Relaxed structures: CaSb

In CaSb, every Ca atom was replaced by Fe, Sr or Y. Each began in the structure of CaSb, and the atoms and the lattice relaxed within its symmetry.

CaSb (P63/mmc), relaxed in PBEsol (VASP):
{"group": "P6_3/mmc", "cell": {"a": 4.77, "c": 6.403}, "sites": [["Ca", "2c", "1/3", "2/3", 0.25], ["Sb", "2a", 0, 0, 0]]}

CaSb (P63/mmc), relaxed in r2SCAN (GPAW):
{"group": "P6_3/mmc", "cell": {"a": 4.825, "c": 6.459}, "sites": [["Ca", "2c", "1/3", "2/3", 0.25], ["Sb", "2a", 0, 0, 0]]}

CaSb (P63/mmc), relaxed in TM (VASP):
{"group": "P6_3/mmc", "cell": {"a": 4.786, "c": 6.391}, "sites": [["Ca", "2c", "1/3", "2/3", 0.25], ["Sb", "2a", 0, 0, 0]]}

CaSb (P63/mmc), relaxed in BLYP (SIESTA):
{"group": "P6_3/mmc", "cell": {"a": 4.89, "c": 6.677}, "sites": [["Ca", "2c", "1/3", "2/3", 0.25], ["Sb", "2a", 0, 0, 0]]}

SrSb (P63/mmc), unstable to distortion according to a learned potential, relaxed in PBEsol (VASP):
{"group": "P6_3/mmc", "cell": {"a": 5.059, "c": 6.517}, "sites": [["Sb", "2a", 0, 0, 0], ["Sr", "2c", "1/3", "2/3", 0.25]]}

SrSb (P63/mmc), unstable to distortion according to a learned potential, relaxed in r2SCAN (GPAW):
{"group": "P6_3/mmc", "cell": {"a": 5.122, "c": 6.586}, "sites": [["Sb", "2a", 0, 0, 0], ["Sr", "2c", "1/3", "2/3", 0.25]]}

SrSb (P63/mmc), unstable to distortion according to a learned potential, relaxed in TM (VASP):
{"group": "P6_3/mmc", "cell": {"a": 5.085, "c": 6.5}, "sites": [["Sb", "2a", 0, 0, 0], ["Sr", "2c", "1/3", "2/3", 0.25]]}

SrSb (P63/mmc), unstable to distortion according to a learned potential, relaxed in BLYP (SIESTA):
{"group": "P6_3/mmc", "cell": {"a": 5.175, "c": 6.881}, "sites": [["Sb", "2a", 0, 0, 0], ["Sr", "2c", "1/3", "2/3", 0.25]]}

YSb (P63/mmc), relaxed in PBEsol (VASP):
{"group": "P6_3/mmc", "cell": {"a": 4.455, "c": 6.6}, "sites": [["Sb", "2a", 0, 0, 0], ["Y", "2c", "1/3", "2/3", 0.25]]}

YSb (P63/mmc), relaxed in TM (VASP):
{"group": "P6_3/mmc", "cell": {"a": 4.478, "c": 6.58}, "sites": [["Sb", "2a", 0, 0, 0], ["Y", "2c", "1/3", "2/3", 0.25]]}

YSb (P63/mmc), relaxed in BLYP (SIESTA) (doubtful: it relaxed to a cell whose proportions differ from the given one's by over 8%):
{"group": "P6_3/mmc", "cell": {"a": 4.395, "c": 7.596}, "sites": [["Sb", "2a", 0, 0, 0], ["Y", "2c", "1/3", "2/3", 0.25]]}

SrSb (P63/mmc), held on the lattice of CaSb, relaxed in PBEsol (VASP):
{"group": "P6_3/mmc", "cell": {"a": 4.833, "c": 6.224}, "sites": [["Sb", "2a", 0, 0, 0], ["Sr", "2c", "1/3", "2/3", 0.25]]}

SrSb (P63/mmc), held on the lattice of CaSb, relaxed in r2SCAN (GPAW):
{"group": "P6_3/mmc", "cell": {"a": 4.883, "c": 6.286}, "sites": [["Sb", "2a", 0, 0, 0], ["Sr", "2c", "1/3", "2/3", 0.25]]}

SrSb (P63/mmc), held on the lattice of CaSb, relaxed in TM (VASP):
{"group": "P6_3/mmc", "cell": {"a": 4.845, "c": 6.235}, "sites": [["Sb", "2a", 0, 0, 0], ["Sr", "2c", "1/3", "2/3", 0.25]]}

SrSb (P63/mmc), held on the lattice of CaSb, relaxed in BLYP (SIESTA):
{"group": "P6_3/mmc", "cell": {"a": 4.952, "c": 6.488}, "sites": [["Sb", "2a", 0, 0, 0], ["Sr", "2c", "1/3", "2/3", 0.25]]}
